Relaxed structures: CaAg2SnS4

Films of CaAg2SnS4 with (100) faces were cut to different thicknesses. Each has the bulk's composition, and bare surfaces. Indices refer to the conventional cell of the ordered crystal (I-42m). On the tetragonal axes of the simpler crystal in which Ca and Sn aren't told apart, (100) is of the type {110}. The in-plane lattice was held at the bulk's, and all atoms relaxed.

The (100) surface of CaAg2SnS4 (I-42m), 6.1 Å film, relaxed in HSE06:
16
Lattice="6.1279 0 0 0 11.0644 0 0 0 18.8345" pbc="T T F"
S 2.083 1.809 6.498
S 4.045 9.255 6.498
Sn 3.064 0 7.681
Ag 0.188 1.807 7.945
Ag 5.94 9.257 7.945
Ca 3.064 5.532 8.013
S 4.412 1.277 9.316
S 1.716 9.787 9.316
S 1.348 4.255 9.519
S 4.78 6.81 9.519
Ca 0 0 10.821
Ag 3.252 3.725 10.889
Ag 2.876 7.339 10.889
Sn 0 5.532 11.154
S 5.147 3.723 12.337
S 0.981 7.342 12.337

The (100) surface of CaAg2SnS4 (I-42m), 6.1 Å film, relaxed in PBEsol:
16
Lattice="6.1011 0 0 0 10.6356 0 0 0 18.8345" pbc="T T F"
S 2.111 1.906 6.616
S 3.99 8.73 6.616
Sn 3.051 0 7.717
Ca 3.051 5.318 7.859
Ag 0.335 1.947 8.237
Ag 5.766 8.689 8.237
S 4.447 1.234 9.365
S 1.654 9.402 9.365
S 1.397 4.084 9.469
S 4.704 6.552 9.469
Ag 3.385 3.371 10.597
Ag 2.716 7.264 10.597
Ca 0 0 10.976
Sn 0 5.318 11.117
S 5.161 3.412 12.219
S 0.94 7.223 12.219

The (100) surface of CaAg2SnS4 (I-42m), 6.1 Å film, relaxed in r2SCAN:
16
Lattice="6.1569 0 0 0 10.817 0 0 0 18.8345" pbc="T T F"
S 2.119 1.855 6.565
S 4.038 8.962 6.565
Sn 3.078 0 7.719
Ca 3.078 5.408 7.891
Ag 0.255 1.845 8.093
Ag 5.902 8.972 8.093
S 4.456 1.243 9.367
S 1.701 9.574 9.367
S 1.377 4.166 9.467
S 4.78 6.651 9.467
Ag 3.334 3.563 10.742
Ag 2.823 7.254 10.742
Ca 0 0 10.944
Sn 0 5.408 11.115
S 5.197 3.553 12.269
S 0.96 7.264 12.269

The (100) surface of CaAg2SnS4 (I-42m), 9.2 Å film, relaxed in HSE06:
24
Lattice="6.1279 0 0 0 11.0644 0 0 0 21.8879" pbc="T T F"
S 2.066 1.762 6.464
S 4.062 9.302 6.464
Sn 3.064 0 7.7
Ag 0.155 1.784 7.857
Ag 5.973 9.28 7.857
Ca 3.064 5.532 8.162
S 4.42 1.34 9.284
S 1.708 9.724 9.284
S 1.306 4.126 9.511
S 4.822 6.938 9.511
Ca 0 0 10.944
Ag 3.064 2.852 10.944
Sn 0 5.532 10.944
Ag 3.064 8.212 10.944
S 4.822 4.126 12.377
S 1.306 6.938 12.377
S 1.708 1.34 12.604
S 4.42 9.724 12.604
Ca 3.064 5.532 13.726
Ag 5.973 1.784 14.031
Ag 0.155 9.28 14.031
Sn 3.064 0 14.188
S 4.062 1.762 15.424
S 2.066 9.302 15.424

The (100) surface of CaAg2SnS4 (I-42m), 9.2 Å film, relaxed in PBEsol:
24
Lattice="6.1011 0 0 0 10.6356 0 0 0 21.8879" pbc="T T F"
S 2.036 1.783 6.531
S 4.065 8.852 6.531
Sn 3.051 0 7.754
Ag 0.193 1.723 7.979
Ag 5.908 8.912 7.979
Ca 3.051 5.318 8.17
S 4.397 1.362 9.333
S 1.704 9.274 9.333
S 1.292 3.888 9.49
S 4.81 6.747 9.49
Ca 0 0 10.944
Ag 3.051 2.864 10.944
Sn 0 5.318 10.944
Ag 3.051 7.772 10.944
S 4.81 3.888 12.398
S 1.292 6.747 12.398
S 1.704 1.362 12.555
S 4.397 9.274 12.555
Ca 3.051 5.318 13.718
Ag 5.908 1.723 13.909
Ag 0.193 8.912 13.909
Sn 3.051 0 14.134
S 4.065 1.783 15.357
S 2.036 8.852 15.357

The (100) surface of CaAg2SnS4 (I-42m), 9.2 Å film, relaxed in r2SCAN:
24
Lattice="6.1569 0 0 0 10.817 0 0 0 21.8879" pbc="T T F"
S 2.071 1.772 6.476
S 4.086 9.045 6.476
Sn 3.078 0 7.709
Ag 0.176 1.724 7.895
Ag 5.981 9.093 7.895
Ca 3.078 5.408 8.122
S 4.44 1.342 9.296
S 1.717 9.475 9.296
S 1.309 4.008 9.492
S 4.848 6.808 9.492
Ca 0 0 10.944
Ag 3.078 2.855 10.944
Sn 0 5.408 10.944
Ag 3.078 7.962 10.944
S 4.848 4.008 12.396
S 1.309 6.808 12.396
S 1.717 1.342 12.592
S 4.44 9.475 12.592
Ca 3.078 5.408 13.766
Ag 5.981 1.724 13.993
Ag 0.176 9.093 13.993
Sn 3.078 0 14.179
S 4.086 1.772 15.412
S 2.071 9.045 15.412

The (100) surface of CaAg2SnS4 (I-42m), 12.2 Å film, relaxed in HSE06:
32
Lattice="6.1279 0 0 0 11.0644 0 0 0 24.9414" pbc="T T F"
S 2.111 1.811 6.486
S 4.017 9.254 6.486
Sn 3.064 0 7.688
Ag 0.195 1.814 7.884
Ag 5.933 9.251 7.884
Ca 3.064 5.532 8.166
S 4.461 1.277 9.285
S 1.667 9.787 9.285
S 1.287 4.157 9.52
S 4.841 6.908 9.52
Ag 3.079 2.836 10.8
Ag 3.049 8.228 10.8
Ca 0 0 11.018
Sn 0 5.532 11.013
S 4.773 4.067 12.338
S 1.355 6.998 12.338
S 1.709 1.466 12.604
S 4.419 9.599 12.604
Sn 3.064 0 13.928
Ca 3.064 5.532 13.923
Ag 0.015 2.696 14.141
Ag 6.113 8.369 14.141
S 4.351 1.375 15.421
S 1.777 9.689 15.421
S 1.397 4.255 15.656
S 4.731 6.81 15.656
Ca 0 0 16.775
Ag 3.259 3.719 17.057
Ag 2.869 7.346 17.057
Sn 0 5.532 17.254
S 5.175 3.722 18.455
S 0.953 7.343 18.455

The (100) surface of CaAg2SnS4 (I-42m), 12.2 Å film, relaxed in PBEsol:
32
Lattice="6.1011 0 0 0 10.6356 0 0 0 24.9414" pbc="T T F"
S 2.111 1.865 6.591
S 3.99 8.771 6.591
Sn 3.051 0 7.758
Ag 0.264 1.783 8.053
Ca 3.051 5.318 8.138
Ag 5.837 8.853 8.053
S 4.464 1.263 9.356
S 1.637 9.373 9.356
S 1.289 3.942 9.512
S 4.812 6.693 9.512
Ag 3.083 2.807 10.792
Ag 3.018 7.828 10.792
Sn 0 5.318 11.029
Ca 0 0 11.099
S 4.775 3.812 12.363
S 1.326 6.824 12.363
S 1.725 1.506 12.579
S 4.376 9.13 12.579
Ca 3.051 5.318 13.842
Sn 3.051 0 13.913
Ag 0.032 2.511 14.149
Ag 6.069 8.125 14.149
S 4.34 1.375 15.429
S 1.761 9.26 15.429
S 1.414 4.055 15.585
S 4.687 6.581 15.585
Ca 0 0 16.803
Ag 3.315 3.535 16.888
Ag 2.786 7.101 16.888
Sn 0 5.318 17.183
S 5.161 3.453 18.351
S 0.94 7.183 18.351

The (100) surface of CaAg2SnS4 (I-42m), 12.2 Å film, relaxed in r2SCAN:
32
Lattice="6.1569 0 0 0 10.817 0 0 0 24.9414" pbc="T T F"
S 2.14 1.844 6.515
S 4.017 8.973 6.515
Sn 3.078 0 7.701
Ag 0.236 1.776 7.943
Ag 5.921 9.041 7.943
Ca 3.078 5.408 8.085
S 4.5 1.252 9.303
S 1.657 9.565 9.303
S 1.304 4.055 9.493
S 4.853 6.762 9.493
Ag 3.103 2.819 10.771
Ag 3.054 7.998 10.771
Sn 0 5.408 11.004
Ca 0 0 11.068
S 4.818 3.927 12.342
S 1.339 6.89 12.342
S 1.739 1.482 12.599
S 4.418 9.335 12.599
Sn 3.078 0 13.937
Ca 3.078 5.408 13.873
Ag 0.024 2.59 14.171
Ag 6.133 8.227 14.171
S 4.382 1.354 15.449
S 1.775 9.463 15.449
S 1.422 4.157 15.638
S 4.735 6.66 15.638
Ca 0 0 16.856
Ag 3.315 3.632 16.999
Ag 2.842 7.185 16.999
Sn 0 5.408 17.241
S 5.218 3.565 18.427
S 0.939 7.252 18.427

The (100) surface of CaAg2SnS4 (I-42m), 15.3 Å film, relaxed in HSE06:
40
Lattice="6.1279 0 0 0 11.0644 0 0 0 27.9948" pbc="T T F"
S 2.109 1.807 6.478
S 4.019 9.257 6.478
Sn 3.064 0 7.682
Ag 0.191 1.809 7.87
Ag 5.937 9.256 7.87
Ca 3.064 5.532 8.191
S 4.462 1.277 9.28
S 1.666 9.787 9.28
S 1.271 4.135 9.511
S 4.857 6.929 9.511
Ag 3.063 2.81 10.799
Ag 3.065 8.254 10.799
Ca 0 0 11.019
Sn 0 5.532 10.995
S 4.721 4.118 12.322
S 1.407 6.946 12.322
S 1.725 1.432 12.607
S 4.403 9.633 12.607
Sn 3.064 0 13.997
Ag 0 2.727 13.997
Ca 3.064 5.532 13.997
Ag 0 8.338 13.997
S 4.403 1.432 15.388
S 1.725 9.633 15.388
S 1.407 4.118 15.673
S 4.721 6.946 15.673
Ca 0 0 16.976
Sn 0 5.532 17
Ag 3.065 2.81 17.196
Ag 3.063 8.254 17.196
S 4.857 4.135 18.484
S 1.271 6.929 18.484
S 1.666 1.277 18.715
S 4.462 9.787 18.715
Ca 3.064 5.532 19.804
Ag 5.937 1.809 20.125
Ag 0.191 9.256 20.125
Sn 3.064 0 20.313
S 4.019 1.807 21.517
S 2.109 9.257 21.517

The (100) surface of CaAg2SnS4 (I-42m), 15.3 Å film, relaxed in PBEsol:
40
Lattice="6.1011 0 0 0 10.6356 0 0 0 27.9948" pbc="T T F"
S 2.098 1.854 6.58
S 4.003 8.782 6.58
Sn 3.051 0 7.751
Ag 0.245 1.783 8.031
Ag 5.856 8.853 8.031
Ca 3.051 5.318 8.191
S 4.457 1.268 9.35
S 1.644 9.367 9.35
S 1.265 3.913 9.518
S 4.836 6.722 9.518
Ag 3.061 2.774 10.803
Ag 3.04 7.861 10.803
Sn 0 5.318 11.026
Ca 0 0 11.084
S 4.694 3.89 12.36
S 1.407 6.746 12.36
S 1.733 1.454 12.59
S 4.368 9.182 12.59
Sn 3.051 0 13.997
Ag 0 2.566 13.997
Ca 3.051 5.318 13.997
Ag 0 8.07 13.997
S 4.368 1.454 15.405
S 1.733 9.182 15.405
S 1.407 3.89 15.635
S 4.694 6.746 15.635
Ca 0 0 16.911
Sn 0 5.318 16.969
Ag 3.04 2.774 17.192
Ag 3.061 7.861 17.192
S 4.836 3.913 18.477
S 1.265 6.722 18.477
S 1.644 1.268 18.645
S 4.457 9.367 18.645
Ca 3.051 5.318 19.804
Ag 5.856 1.783 19.964
Ag 0.245 8.853 19.964
Sn 3.051 0 20.244
S 4.003 1.854 21.415
S 2.098 8.782 21.415

The (100) surface of CaAg2SnS4 (I-42m), 15.3 Å film, relaxed in r2SCAN:
40
Lattice="6.1569 0 0 0 10.817 0 0 0 27.9948" pbc="T T F"
S 2.13 1.834 6.489
S 4.027 8.983 6.489
Sn 3.078 0 7.68
Ag 0.223 1.764 7.907
Ag 5.934 9.053 7.907
Ca 3.078 5.408 8.125
S 4.495 1.259 9.284
S 1.662 9.558 9.284
S 1.276 4.023 9.48
S 4.881 6.794 9.48
Ag 3.08 2.789 10.767
Ag 3.077 8.028 10.767
Ca 0 0 11.041
Sn 0 5.408 10.984
S 4.743 4 12.323
S 1.414 6.817 12.323
S 1.746 1.437 12.593
S 4.41 9.38 12.593
Sn 3.078 0 13.997
Ag 0 2.642 13.997
Ca 3.078 5.408 13.997
Ag 0 8.175 13.997
S 4.41 1.437 15.402
S 1.746 9.38 15.402
S 1.414 4 15.672
S 4.743 6.817 15.672
Ca 0 0 16.954
Sn 0 5.408 17.011
Ag 3.077 2.789 17.228
Ag 3.08 8.028 17.228
S 4.881 4.023 18.515
S 1.276 6.794 18.515
S 1.662 1.259 18.711
S 4.495 9.558 18.711
Ca 3.078 5.408 19.869
Ag 5.934 1.764 20.087
Ag 0.223 9.053 20.087
Sn 3.078 0 20.315
S 4.027 1.834 21.505
S 2.13 8.983 21.505
